Relaxed crystal structures

Zr9C (P-3m1), relaxed in r2SCAN:
{"group": "P-3m1", "cell": {"a": 3.255, "c": 23.868}, "sites": [["Zr", "1a", 0, 0, 0], ["Zr", "2c", 0, 0, 0.2174], ["Zr", "2d", "1/3", "2/3", 0.1076], ["Zr", "2d", "1/3", "2/3", 0.3205], ["Zr", "2d", "1/3", "2/3", 0.4466], ["C", "1b", 0, 0, 0.5]]}

Zr9C (P63/mmc), relaxed in r2SCAN:
{"group": "P6_3/mmc", "cell": {"a": 3.278, "c": 46.699}, "sites": [["C", "2a", 0, 0, 0], ["Zr", "4f", "1/3", "2/3", 0.0274], ["Zr", "4e", 0, 0, 0.0867], ["Zr", "4f", "1/3", "2/3", 0.1404], ["Zr", "4e", 0, 0, 0.1953], ["Zr", "2c", "1/3", "2/3", 0.25]]}

Zr9C (P6322), relaxed in r2SCAN:
{"group": "P6_322", "cell": {"a": 5.684, "c": 15.66}, "sites": [["C", "2c", "1/3", "2/3", 0.25], ["Zr", "6g", 0.3331, 0, 0], ["Zr", "12i", 0.3336, -0.0067, 0.3344]]}

Zr9C (P-3m1), relaxed in r2SCAN:
{"group": "P-3m1", "cell": {"a": 3.28, "c": 186.644}, "sites": [["C", "2d", "2/3", "1/3", 0.0146], ["C", "2c", 0, 0, 0.0437], ["C", "2d", "1/3", "2/3", 0.0729], ["C", "2d", "2/3", "1/3", 0.102], ["Zr", "2d", "1/3", "2/3", 0.0078], ["Zr", "2c", 0, 0, 0.0214], ["Zr", "2d", "2/3", "1/3", 0.0369], ["Zr", "2d", "1/3", "2/3", 0.0506], ["Zr", "2c", 0, 0, 0.0661], ["Zr", "2d", "2/3", "1/3", 0.0797], ["Zr", "2d", "1/3", "2/3", 0.0952], ["Zr", "2c", 0, 0, 0.1089], ["Zr", "2d", "2/3", "1/3", 0.1238], ["Zr", "2d", "1/3", "2/3", 0.1372], ["Zr", "2d", "2/3", "1/3", 0.1511], ["Zr", "2d", "1/3", "2/3", 0.1647], ["Zr", "2d", "2/3", "1/3", 0.1784], ["Zr", "2d", "1/3", "2/3", 0.1921], ["Zr", "2d", "2/3", "1/3", 0.2058], ["Zr", "2d", "1/3", "2/3", 0.2195], ["Zr", "2d", "2/3", "1/3", 0.2332], ["Zr", "2d", "1/3", "2/3", 0.2469], ["Zr", "2d", "2/3", "1/3", 0.2605], ["Zr", "2d", "1/3", "2/3", 0.2742], ["Zr", "2d", "2/3", "1/3", 0.2879], ["Zr", "2d", "1/3", "2/3", 0.3016], ["Zr", "2d", "2/3", "1/3", 0.3153], ["Zr", "2d", "1/3", "2/3", 0.329], ["Zr", "2d", "2/3", "1/3", 0.3426], ["Zr", "2d", "1/3", "2/3", 0.3563], ["Zr", "2d", "2/3", "1/3", 0.37], ["Zr", "2d", "1/3", "2/3", 0.3837], ["Zr", "2d", "2/3", "1/3", 0.3974], ["Zr", "2d", "1/3", "2/3", 0.4111], ["Zr", "2d", "2/3", "1/3", 0.4247], ["Zr", "2d", "1/3", "2/3", 0.4384], ["Zr", "2d", "2/3", "1/3", 0.4521], ["Zr", "2d", "1/3", "2/3", 0.4658], ["Zr", "2d", "2/3", "1/3", 0.4795], ["Zr", "2d", "1/3", "2/3", 0.4932]]}

Zr9C (R3m), relaxed in r2SCAN:
{"group": "R3m", "cell": {"a": 6.551, "c": 140.586}, "sites": [["C", "9b", 0.8331, 0.1669, 0.0094], ["C", "3a", 0, 0, 0.0288], ["C", "9b", 0.1668, 0.8332, 0.0483], ["C", "3a", "1/3", "2/3", 0.0678], ["Zr", "3a", 0, 0, 0.0002], ["Zr", "9b", 0.5051, 0.4949, -0.0003], ["Zr", "3a", "2/3", "1/3", 0.0182], ["Zr", "9b", 0.1588, 0.8412, 0.0188], ["Zr", "3a", "1/3", "2/3", 0.0394], ["Zr", "9b", 0.8408, 0.1592, 0.0388], ["Zr", "3a", 0, 0, 0.0573], ["Zr", "9b", 0.4924, 0.5076, 0.0579], ["Zr", "3a", "2/3", "1/3", 0.0779], ["Zr", "9b", 0.1687, 0.8313, 0.0773], ["Zr", "3a", 0, 0, 0.0955], ["Zr", "9b", 0.5, 0.5, 0.0956], ["Zr", "3a", "2/3", "1/3", 0.114], ["Zr", "9b", 0.1663, 0.8337, 0.1138], ["Zr", "3a", 0, 0, 0.132], ["Zr", "9b", 0.4998, 0.5002, 0.1321], ["Zr", "3a", "2/3", "1/3", 0.1503], ["Zr", "9b", 0.1666, 0.8334, 0.1502], ["Zr", "3a", 0, 0, 0.1685], ["Zr", "9b", 0.5, 0.5, 0.1685], ["Zr", "3a", "2/3", "1/3", 0.1867], ["Zr", "9b", 0.1667, 0.8333, 0.1867], ["Zr", "3a", 0, 0, 0.2049], ["Zr", "9b", 0.5, 0.5, 0.2049], ["Zr", "3a", "2/3", "1/3", 0.2231], ["Zr", "9b", 0.1666, 0.8334, 0.2231], ["Zr", "3a", 0, 0, 0.2413], ["Zr", "9b", 0.5, 0.5, 0.2413], ["Zr", "3a", "2/3", "1/3", 0.2595], ["Zr", "9b", 0.1667, 0.8333, 0.2595], ["Zr", "3a", 0, 0, 0.2778], ["Zr", "9b", 0.5, 0.5, 0.2777], ["Zr", "3a", "2/3", "1/3", 0.2959], ["Zr", "9b", 0.1661, 0.8339, 0.296], ["Zr", "3a", 0, 0, 0.3143], ["Zr", "9b", 0.5008, 0.4992, 0.3138]]}

Zr9C (Cmmm), relaxed in r2SCAN:
{"group": "Cmmm", "cell": {"a": 8.93, "b": 14.901, "c": 3.229}, "sites": [["C", "2a", 0, 0, 0], ["Zr", "2b", 0.5, 0, 0], ["Zr", "4i", 0, 0.1574, 0], ["Zr", "4h", 0.1742, 0, 0.5], ["Zr", "8q", 0.1617, 0.3291, 0.5]]}

Zr9C (Cmcm), relaxed in r2SCAN:
{"group": "Cmcm", "cell": {"a": 8.956, "b": 14.985, "c": 6.418}, "sites": [["C", "4c", 0, 0.1635, 0.25], ["Zr", "4c", 0, 0.0092, 0.25], ["Zr", "4c", 0, 0.3191, 0.25], ["Zr", "4c", 0, 0.6653, 0.25], ["Zr", "16h", 0.1716, 0.1643, -0.0032], ["Zr", "8e", 0.1606, 0.5, 0]]}

Zr9C (C2/m), relaxed in r2SCAN:
{"group": "C2/m", "cell": {"a": 107.696, "b": 3.204, "c": 9.948, "beta": 89.94}, "sites": [["C", "4i", 0.1979, 0, 0.873], ["C", "4i", 0.2126, 0.5, 0.6232], ["C", "4i", 0.2273, 0, 0.3728], ["C", "4i", 0.2425, 0.5, 0.1247], ["Zr", "4i", 0.0067, 0, 0.1249], ["Zr", "4i", 0.0067, 0, 0.6249], ["Zr", "4i", 0.0203, 0.5, 0.3747], ["Zr", "4i", 0.0203, 0.5, 0.8748], ["Zr", "4i", 0.0338, 0, 0.1246], ["Zr", "4i", 0.0338, 0, 0.6246], ["Zr", "4i", 0.0473, 0, 0.3744], ["Zr", "4i", 0.0473, 0, 0.8744], ["Zr", "4i", 0.0609, 0.5, 0.1241], ["Zr", "4i", 0.0609, 0.5, 0.6243], ["Zr", "4i", 0.0744, 0, 0.374], ["Zr", "4i", 0.0744, 0, 0.8741], ["Zr", "4i", 0.0879, 0, 0.1241], ["Zr", "4i", 0.0879, 0, 0.6242], ["Zr", "4i", 0.1015, 0.5, 0.3743], ["Zr", "4i", 0.1015, 0.5, 0.8741], ["Zr", "4i", 0.115, 0, 0.1236], ["Zr", "4i", 0.115, 0, 0.6237], ["Zr", "4i", 0.1284, 0, 0.3733], ["Zr", "4i", 0.1285, 0, 0.8734], ["Zr", "4i", 0.142, 0.5, 0.123], ["Zr", "4i", 0.1422, 0.5, 0.6225], ["Zr", "4i", 0.1557, 0, 0.3732], ["Zr", "4i", 0.1554, 0, 0.8719], ["Zr", "4i", 0.169, 0, 0.1264], ["Zr", "4i", 0.1687, 0, 0.6202], ["Zr", "4i", 0.1825, 0.5, 0.3675], ["Zr", "4i", 0.1828, 0.5, 0.877], ["Zr", "4i", 0.1972, 0, 0.115], ["Zr", "4i", 0.1977, 0, 0.636], ["Zr", "4i", 0.2123, 0.5, 0.3832], ["Zr", "4i", 0.2123, 0.5, 0.8611], ["Zr", "4i", 0.2277, 0, 0.137], ["Zr", "4i", 0.2272, 0, 0.6081], ["Zr", "4i", 0.2422, 0.5, 0.3608], ["Zr", "4i", 0.2427, 0.5, 0.8884]]}

Zr9C (C2/m), relaxed in r2SCAN:
{"group": "C2/m", "cell": {"a": 53.656, "b": 3.206, "c": 9.973, "beta": 90.2}, "sites": [["C", "4i", 0.2066, 0.5, 0.1255], ["C", "4i", 0.236, 0, 0.3739], ["Zr", "4i", 0.0135, 0, 0.1253], ["Zr", "4i", 0.0135, 0, 0.6252], ["Zr", "4i", 0.0407, 0.5, 0.3763], ["Zr", "4i", 0.0408, 0.5, 0.875], ["Zr", "4i", 0.0677, 0, 0.1259], ["Zr", "4i", 0.068, 0, 0.6263], ["Zr", "4i", 0.0948, 0, 0.3778], ["Zr", "4i", 0.0948, 0, 0.8771], ["Zr", "4i", 0.1213, 0.5, 0.1287], ["Zr", "4i", 0.1228, 0.5, 0.6275], ["Zr", "4i", 0.1491, 0, 0.3811], ["Zr", "4i", 0.1498, 0, 0.8749], ["Zr", "4i", 0.1767, 0, 0.1268], ["Zr", "4i", 0.1764, 0, 0.6285], ["Zr", "4i", 0.2055, 0.5, 0.3619], ["Zr", "4i", 0.203, 0.5, 0.8886], ["Zr", "4i", 0.2356, 0, 0.1396], ["Zr", "4i", 0.2345, 0, 0.6095]]}

Zr9C (Pc), relaxed in r2SCAN:
{"group": "Pc", "cell": {"a": 27.002, "b": 9.967, "c": 6.386, "beta": 93.39}, "sites": [["C", "2a", 0.412, 0, 0.353], ["C", "2a", 0.4688, 0.2494, 0.1171], ["C", "2a", 0.528, 0.5, 0.3819], ["C", "2a", 0.5892, 0.2517, 0.1473], ["Zr", "2a", 0.0266, 0.0002, 0.0067], ["Zr", "2a", 0.0266, 0.4999, 0.0066], ["Zr", "2a", 0.0811, 0.2509, 0.2704], ["Zr", "2a", 0.0811, 0.2509, 0.7701], ["Zr", "2a", 0.1349, 0.0003, 0.0337], ["Zr", "2a", 0.1356, 0.4995, 0.0339], ["Zr", "2a", 0.1889, 0.2496, 0.0472], ["Zr", "2a", 0.1884, 0.2502, 0.547], ["Zr", "2a", 0.2416, 0, 0.3103], ["Zr", "2a", 0.2444, 0.4999, 0.311], ["Zr", "2a", 0.2985, 0.2557, 0.0744], ["Zr", "2a", 0.297, 0.25, 0.5741], ["Zr", "2a", 0.3522, 0.0022, 0.088], ["Zr", "2a", 0.3504, 0.5053, 0.0876], ["Zr", "2a", 0.4074, 0.2376, 0.3501], ["Zr", "2a", 0.4074, 0.2376, 0.8536], ["Zr", "2a", 0.4694, 0.0156, 0.1174], ["Zr", "2a", 0.4688, 0.4832, 0.1171], ["Zr", "2a", 0.5296, 0.2637, 0.3788], ["Zr", "2a", 0.5296, 0.2638, 0.8859], ["Zr", "2a", 0.594, 0.0162, 0.1483], ["Zr", "2a", 0.589, 0.4855, 0.1472], ["Zr", "2a", 0.6483, 0.2506, 0.4149], ["Zr", "2a", 0.6483, 0.2506, 0.9091], ["Zr", "2a", 0.7009, 0.0001, 0.425], ["Zr", "2a", 0.7029, 0.5, 0.4256], ["Zr", "2a", 0.7571, 0.2506, 0.1893], ["Zr", "2a", 0.7568, 0.2498, 0.6891], ["Zr", "2a", 0.8112, 0.0001, 0.4528], ["Zr", "2a", 0.8109, 0.5, 0.4527], ["Zr", "2a", 0.8646, 0.2497, 0.4663], ["Zr", "2a", 0.8646, 0.2497, 0.966], ["Zr", "2a", 0.9187, 0, 0.2297], ["Zr", "2a", 0.9186, 0.4999, 0.2296], ["Zr", "2a", 0.9733, 0.2501, 0.4933], ["Zr", "2a", 0.9731, 0.2499, 0.9934]]}

Zr9C (P63/mmc), relaxed in r2SCAN:
{"group": "P6_3/mmc", "cell": {"a": 3.279, "c": 93.112}, "sites": [["Zr", "2a", 0, 0, 0], ["C", "4f", "2/3", "1/3", 0.0152], ["Zr", "4f", "1/3", "2/3", 0.0282], ["Zr", "4f", "2/3", "1/3", 0.0582], ["Zr", "4f", "1/3", "2/3", 0.085], ["Zr", "4f", "2/3", "1/3", 0.1126], ["Zr", "4f", "1/3", "2/3", 0.1402], ["Zr", "4f", "2/3", "1/3", 0.1676], ["Zr", "4f", "1/3", "2/3", 0.1951], ["Zr", "4f", "2/3", "1/3", 0.2225], ["Zr", "2c", "1/3", "2/3", 0.25]]}

Zr9C (P-3m1), relaxed in r2SCAN:
{"group": "P-3m1", "cell": {"a": 3.274, "c": 46.779}, "sites": [["Zr", "2d", "1/3", "2/3", 0.0273], ["Zr", "2d", "1/3", "2/3", 0.1367], ["Zr", "2d", "1/3", "2/3", 0.2462], ["Zr", "2d", "1/3", "2/3", 0.355], ["Zr", "2d", "1/3", "2/3", 0.4683], ["Zr", "2d", "1/3", "2/3", 0.587], ["Zr", "2d", "1/3", "2/3", 0.6991], ["Zr", "2d", "1/3", "2/3", 0.8086], ["Zr", "2d", "1/3", "2/3", 0.918], ["C", "2c", 0, 0, 0.4414]]}
